Relaxed structures: V6IrAu

One point defect at a time was put into V6IrAu: Au vacancy; Ir-on-Au antisite. The perfect cell has 32 atoms. Its lattice was held, and the atoms relaxed.

V6IrAu (Pm-3), relaxed in r2SCAN+rVV10+SOC:
{"group": "Pm-3", "cell": {"a": 4.779}, "sites": [["Au", "1b", 0.5, 0.5, 0.5], ["Ir", "1a", 0, 0, 0], ["V", "6f", 0, 0.5, 0.2439]]}

A neutral Au vacancy in V6IrAu (Pm-3), 32-atom cell, relaxed in r2SCAN:
{"group": "Im-3", "cell": {"a": 9.589}, "sites": [["Au", "6b", 0, 0, 0.5], ["Ir", "8c", 0.25, 0.25, 0.25], ["V", "24g", 0, 0.2433, 0.1264], ["V", "24g", 0, 0.2509, 0.3723]]}

A neutral Au vacancy in V6IrAu (Pm-3), 32-atom cell, relaxed in PBEsol:
{"group": "Im-3", "cell": {"a": 9.532}, "sites": [["Au", "6b", 0, 0, 0.5], ["Ir", "8c", 0.25, 0.25, 0.25], ["V", "24g", 0, 0.2435, 0.1263], ["V", "24g", 0, 0.2509, 0.3718]]}

A neutral Au vacancy in V6IrAu (Pm-3), 32-atom cell, relaxed in r2SCAN+rVV10+SOC:
{"group": "Im-3", "cell": {"a": 9.557}, "sites": [["Au", "6b", 0, 0, 0.5], ["Ir", "8c", 0.25, 0.25, 0.25], ["V", "24g", 0, 0.2434, 0.1262], ["V", "24g", 0, 0.2509, 0.3725]]}

A neutral Ir-on-Au antisite in V6IrAu (Pm-3), 32-atom cell, relaxed in r2SCAN:
{"group": "Im-3", "cell": {"a": 9.589}, "sites": [["Au", "6b", 0, 0, 0.5], ["Ir", "2a", 0, 0, 0], ["Ir", "8c", 0.25, 0.25, 0.25], ["V", "24g", 0, 0.2463, 0.1258], ["V", "24g", 0, 0.2497, 0.3711]]}

A neutral Ir-on-Au antisite in V6IrAu (Pm-3), 32-atom cell, relaxed in PBEsol:
{"group": "Im-3", "cell": {"a": 9.532}, "sites": [["Au", "6b", 0, 0, 0.5], ["Ir", "2a", 0, 0, 0], ["Ir", "8c", 0.25, 0.25, 0.25], ["V", "24g", 0, 0.2463, 0.1259], ["V", "24g", 0, 0.2497, 0.3713]]}

A neutral Ir-on-Au antisite in V6IrAu (Pm-3), 32-atom cell, relaxed in r2SCAN+rVV10+SOC:
{"group": "Im-3", "cell": {"a": 9.557}, "sites": [["Au", "6b", 0, 0, 0.5], ["Ir", "2a", 0, 0, 0], ["Ir", "8c", 0.25, 0.25, 0.25], ["V", "24g", 0, 0.2465, 0.1258], ["V", "24g", 0, 0.2498, 0.3716]]}
